Relaxed structures from a DFT study of the gas-phase protolysis NbF5 + N2H4 → Nb(NH2NH)F4 + HF

They can include metastable forms and fragments. Learned potentials proposed many of the starting structures.

A free molecule (4 F, 3 H, 2 N and 1 Nb atoms, singlet), relaxed in ωB97X-D3(BJ):
10
pbc="F F F"
Nb 0.032 0.338 0.889
F 0.198 2.021 0.094
F 1.367 -0.937 1.178
F -1.602 -0.012 1.723
F 0.512 1.133 2.534
N -0.821 -0.556 -0.637
H -1.524 -1.033 -1.183
N 0.42 -0.28 -1.22
H 0.414 0.413 -1.962
H 1.004 -1.088 -1.415

The reactants' complex (5 F, 4 H, 2 N and 1 Nb atoms, singlet), relaxed in ωB97X-D3(BJ):
12
pbc="F F F"
Nb 0.375 0.513 1.148
F 1.306 1.881 0.268
F 1.95 -0.503 1.12
F -0.583 -1.08 1.436
F 0.432 1.148 2.882
F -1.231 1.311 0.58
N -1.017 -0.806 -1.482
H -1.279 -1.517 -0.801
H -1.68 -0.05 -1.321
N 0.256 -0.292 -1.015
H 0.535 0.435 -1.671
H 0.937 -1.038 -1.145
